Relaxed structures: P63/mmc GaS(0001) on R-3m NaInSe2(01-12)

8 cells of GaS(0001) on 3 of NaInSe2(01-12), with [11-20] along [01-1-1]; the film is strained by +1.6% and −3.7% in the plane and +0.9% along its normal. The learned potential PET-MAD placed the film on the substrate, for up to three pairs of terminations. DFT then relaxed up to 6 Å on each side of the interface, with the rest of the substrate held and the rest of the film rigid, and the same atoms of each slab alone.

The interface (48 Ga, 21 In, 21 Na, 48 S and 42 Se atoms), relaxed in r2SCAN+rVV10:
180
Lattice="0 7.27 0 -11.9385 0 0 0 0 60.48" pbc="T T F"
Se -11.913 5.424 7.146
Se -7.933 5.424 7.146
Se -3.954 5.424 7.146
In -9.927 4.713 8.708
In -5.948 4.713 8.708
In -1.968 4.713 8.708
Na -11.931 0.602 8.753
Na -7.951 0.602 8.753
Na -3.972 0.602 8.753
Se -7.964 3.268 10.189
Se -3.985 3.268 10.189
Se -0.005 3.268 10.189
Se -9.943 6.663 10.553
Se -5.964 6.663 10.553
Se -1.984 6.663 10.553
Na -9.947 1.908 11.992
Na -5.968 1.908 11.992
Na -1.988 1.908 11.992
In -11.937 5.431 12.018
In -7.957 5.431 12.018
In -3.978 5.431 12.018
Se -9.949 4.356 13.587
Se -5.969 4.356 13.587
Se -1.99 4.356 13.587
Se -7.959 0.382 13.7
Se -3.98 0.382 13.7
Se 0 0.382 13.7
Na -7.959 2.913 15.279
Na -3.98 2.913 15.279
Na 0 2.913 15.279
In -9.949 6.548 15.279
In -5.969 6.548 15.279
In -1.99 6.548 15.279
Se -7.959 5.445 16.857
Se -3.98 5.445 16.857
Se 0 5.445 16.857
Se -9.949 1.471 16.97
Se -5.969 1.471 16.97
Se -1.99 1.471 16.97
In -7.959 0.367 18.548
In -3.98 0.367 18.548
In 0 0.367 18.548
Na -9.949 4.003 18.548
Na -5.969 4.003 18.548
Na -1.99 4.003 18.548
Se -9.949 6.534 20.127
Se -5.969 6.534 20.127
Se -1.99 6.534 20.127
Se -7.959 2.56 20.24
Se -3.98 2.56 20.24
Se 0 2.56 20.24
In -9.949 1.457 21.818
In -5.969 1.457 21.818
In -1.99 1.457 21.818
Na -7.959 5.092 21.818
Na -3.98 5.092 21.818
Na 0 5.092 21.818
Se -7.959 0.353 23.397
Se -3.98 0.353 23.397
Se 0 0.353 23.397
Se -9.949 3.65 23.509
Se -5.969 3.65 23.509
Se -1.99 3.65 23.509
In -7.958 2.572 25.078
In -3.982 2.573 25.078
In -0.001 2.561 25.079
Na -9.951 6.103 25.095
Na -5.968 6.106 25.097
Na -1.986 6.103 25.096
Se -9.942 1.34 26.551
Se -5.971 1.344 26.553
Se -1.999 1.341 26.552
Se -11.937 4.735 26.919
Se -7.97 4.769 26.863
Se -3.966 4.77 26.861
In -5.976 3.362 28.313
Na -7.954 0.147 28.423
Na -0.002 0.094 28.356
Na -3.989 0.151 28.421
In -9.96 3.298 28.378
In -1.989 3.301 28.378
Se -0.006 2.531 29.914
Se -7.935 2.676 29.909
Se -4.018 2.681 29.907
S -6.01 0.445 33.088
S -0.044 0.435 33.116
S -9.023 2.255 33.144
S -3.005 2.254 33.143
S -6.011 4.08 33.092
S -0.047 4.099 33.137
S -8.995 5.898 33.099
S -3.027 5.897 33.098
Ga -9.962 0.43 34.217
Ga -3.988 0.44 34.201
Ga -6.975 2.264 34.187
Ga -0.983 2.263 34.216
Ga -9.959 4.09 34.214
Ga -3.989 4.078 34.193
Ga -6.965 5.896 34.191
Ga -1.01 5.904 34.221
Ga -9.956 0.44 36.646
Ga -3.987 0.442 36.639
Ga -6.968 2.262 36.632
Ga -0.995 2.262 36.644
Ga -9.953 4.084 36.644
Ga -3.986 4.083 36.635
Ga -6.971 5.899 36.635
Ga -1.004 5.9 36.647
S -6.011 0.445 37.73
S -0.042 0.445 37.73
S -8.996 2.263 37.73
S -3.027 2.263 37.73
S -6.011 4.08 37.73
S -0.042 4.08 37.73
S -8.996 5.898 37.73
S -3.027 5.898 37.73
S -9.95 0.467 40.907
S -3.981 0.467 40.907
S -6.966 2.284 40.907
S -0.996 2.284 40.907
S -9.95 4.102 40.907
S -3.981 4.102 40.907
S -6.966 5.919 40.907
S -0.996 5.919 40.907
Ga -6.001 0.466 42
Ga -0.032 0.466 42
Ga -8.986 2.284 42
Ga -3.016 2.284 42
Ga -6.001 4.101 42
Ga -0.032 4.101 42
Ga -8.986 5.919 42
Ga -3.016 5.919 42
Ga -5.984 0.455 44.438
Ga -0.015 0.455 44.438
Ga -8.969 2.272 44.438
Ga -2.999 2.272 44.438
Ga -5.984 4.09 44.438
Ga -0.015 4.09 44.438
Ga -8.969 5.907 44.438
Ga -2.999 5.907 44.438
S -9.932 0.454 45.54
S -3.963 0.454 45.54
S -6.948 2.272 45.54
S -0.979 2.272 45.54
S -9.932 4.089 45.54
S -3.963 4.089 45.54
S -6.948 5.907 45.54
S -0.979 5.907 45.54
S -6.002 0.451 48.726
S -0.033 0.451 48.726
S -8.987 2.268 48.726
S -3.017 2.268 48.726
S -6.002 4.086 48.726
S -0.033 4.086 48.726
S -8.987 5.903 48.726
S -3.017 5.903 48.726
Ga -9.944 0.451 49.814
Ga -3.975 0.451 49.814
Ga -6.96 2.268 49.814
Ga -0.991 2.268 49.814
Ga -9.944 4.086 49.814
Ga -3.975 4.086 49.814
Ga -6.96 5.903 49.814
Ga -0.991 5.903 49.814
Ga -9.943 0.45 52.256
Ga -3.974 0.45 52.256
Ga -6.958 2.268 52.256
Ga -0.989 2.268 52.256
Ga -9.943 4.085 52.256
Ga -3.974 4.085 52.256
Ga -6.958 5.903 52.256
Ga -0.989 5.903 52.256
S -5.997 0.451 53.351
S -0.028 0.451 53.351
S -8.982 2.269 53.351
S -3.013 2.269 53.351
S -5.997 4.086 53.351
S -0.028 4.086 53.351
S -8.982 5.904 53.351
S -3.013 5.904 53.351

The strained slab of P63/mmc GaS(0001) alone (48 Ga and 48 S atoms), relaxed in r2SCAN+rVV10:
96
Lattice="0 7.27 0 -11.9385 0 0 0 0 33.6" pbc="T T F"
S -6.016 0.446 6.679
S -0.047 0.446 6.679
S -9.001 2.264 6.679
S -3.031 2.264 6.679
S -6.016 4.081 6.679
S -0.047 4.081 6.679
S -9.001 5.899 6.679
S -3.031 5.899 6.679
Ga -9.959 0.446 7.769
Ga -3.989 0.446 7.769
Ga -6.974 2.264 7.769
Ga -1.005 2.264 7.769
Ga -9.959 4.081 7.769
Ga -3.989 4.081 7.769
Ga -6.974 5.899 7.769
Ga -1.005 5.899 7.769
Ga -9.956 0.447 10.205
Ga -3.986 0.447 10.205
Ga -6.971 2.265 10.205
Ga -1.002 2.265 10.205
Ga -9.956 4.082 10.205
Ga -3.986 4.082 10.205
Ga -6.971 5.9 10.205
Ga -1.002 5.9 10.205
S -6.013 0.447 11.295
S -0.044 0.447 11.295
S -8.998 2.265 11.295
S -3.029 2.265 11.295
S -6.013 4.082 11.295
S -0.044 4.082 11.295
S -8.998 5.9 11.295
S -3.029 5.9 11.295
S -9.952 0.469 14.473
S -3.983 0.469 14.473
S -6.968 2.286 14.473
S -0.999 2.286 14.473
S -9.952 4.104 14.473
S -3.983 4.104 14.473
S -6.968 5.921 14.473
S -0.999 5.921 14.473
Ga -6.003 0.468 15.566
Ga -0.034 0.468 15.566
Ga -8.988 2.286 15.566
Ga -3.019 2.286 15.566
Ga -6.003 4.103 15.566
Ga -0.034 4.103 15.566
Ga -8.988 5.921 15.566
Ga -3.019 5.921 15.566
Ga -5.986 0.457 18.004
Ga -0.017 0.457 18.004
Ga -8.971 2.274 18.004
Ga -3.001 2.274 18.004
Ga -5.986 4.092 18.004
Ga -0.017 4.092 18.004
Ga -8.971 5.909 18.004
Ga -3.001 5.909 18.004
S -9.935 0.456 19.105
S -3.966 0.456 19.105
S -6.95 2.274 19.105
S -0.981 2.274 19.105
S -9.935 4.091 19.105
S -3.966 4.091 19.105
S -6.95 5.909 19.105
S -0.981 5.909 19.105
S -6.004 0.453 22.292
S -0.035 0.453 22.292
S -8.989 2.27 22.292
S -3.02 2.27 22.292
S -6.004 4.088 22.292
S -0.035 4.088 22.292
S -8.989 5.905 22.292
S -3.02 5.905 22.292
Ga -9.947 0.453 23.38
Ga -3.977 0.453 23.38
Ga -6.962 2.271 23.38
Ga -0.993 2.271 23.38
Ga -9.947 4.088 23.38
Ga -3.977 4.088 23.38
Ga -6.962 5.905 23.38
Ga -0.993 5.905 23.38
Ga -9.945 0.452 25.822
Ga -3.976 0.452 25.822
Ga -6.96 2.27 25.822
Ga -0.991 2.27 25.822
Ga -9.945 4.087 25.822
Ga -3.976 4.087 25.822
Ga -6.96 5.905 25.822
Ga -0.991 5.905 25.822
S -5.999 0.453 26.917
S -0.03 0.453 26.917
S -8.984 2.271 26.917
S -3.015 2.271 26.917
S -5.999 4.088 26.917
S -0.03 4.088 26.917
S -8.984 5.906 26.917
S -3.015 5.906 26.917
